Relaxed structures: Fm-3m TiC(100) on Fm-3m SrS(100)

2 cells of TiC(100) on 1 of SrS(100), with [010] along [011]; the film is strained by −1.5% and −1.5% in the plane and +0.9% along its normal. The learned potential PET-MAD placed the film on the substrate, for up to three pairs of terminations. DFT then relaxed up to 6 Å on each side of the interface, with the rest of the substrate held and the rest of the film rigid, and the same atoms of each slab alone.

The interface (12 C, 6 S, 6 Sr and 12 Ti atoms), relaxed in r2SCAN+rVV10:
36
Lattice="4.2603 0 0 0 4.2603 0 0 0 43.2" pbc="T T F"
S 0.004 0.003 7.222
Sr 2.134 2.133 7.268
Sr 0.005 0.004 10.21
S 2.133 2.134 10.226
S 0 0 13.232
Sr 2.13 2.13 13.232
Sr 0 0 16.245
S 2.13 2.13 16.245
Sr 2.13 2.13 19.246
S 0 4.26 19.242
S 2.131 2.128 22.197
Sr 0 4.259 22.203
Ti 2.133 2.127 25.013
C 0.003 2.127 25.054
C 2.133 4.257 25.054
Ti 0.003 4.257 25.287
Ti 0.003 2.127 27.312
C 2.133 2.127 27.272
C 0.003 4.257 27.29
Ti 2.133 4.257 27.312
Ti 2.133 2.127 29.45
C 0.003 2.127 29.451
Ti 0.003 4.257 29.489
C 2.133 4.257 29.451
Ti 0.003 2.127 31.633
C 2.134 2.126 31.643
C 0.003 4.256 31.643
Ti 2.133 4.258 31.633
C 0.002 2.126 33.811
Ti 2.133 2.127 33.792
Ti 0.003 4.257 33.792
C 2.132 4.256 33.811
Ti 0.003 2.126 35.897
Ti 2.134 4.256 35.897
C 2.133 2.127 36.004
C 0.003 4.257 36.004

The strained slab of Fm-3m TiC(100) alone (12 C and 12 Ti atoms), relaxed in r2SCAN+rVV10:
24
Lattice="4.2603 0 0 0 4.2603 0 0 0 24" pbc="T T F"
C 0.002 2.122 6.546
C 2.132 4.252 6.547
Ti 2.132 2.122 6.643
Ti 0.002 4.252 6.643
C 2.132 2.122 8.733
C 0.002 4.252 8.733
Ti 0.002 2.122 8.759
Ti 2.132 4.252 8.759
C 0.002 2.122 10.905
Ti 2.132 2.122 10.92
Ti 0.002 4.252 10.92
C 2.132 4.252 10.905
Ti 0.002 2.122 13.084
C 2.132 2.121 13.094
C 0.002 4.251 13.094
Ti 2.132 4.252 13.084
Ti 2.132 2.122 15.243
Ti 0.001 4.252 15.243
C 0.001 2.121 15.262
C 2.131 4.251 15.262
Ti 0.002 2.121 17.349
Ti 2.132 4.251 17.349
C 2.132 2.121 17.456
C 0.002 4.252 17.456
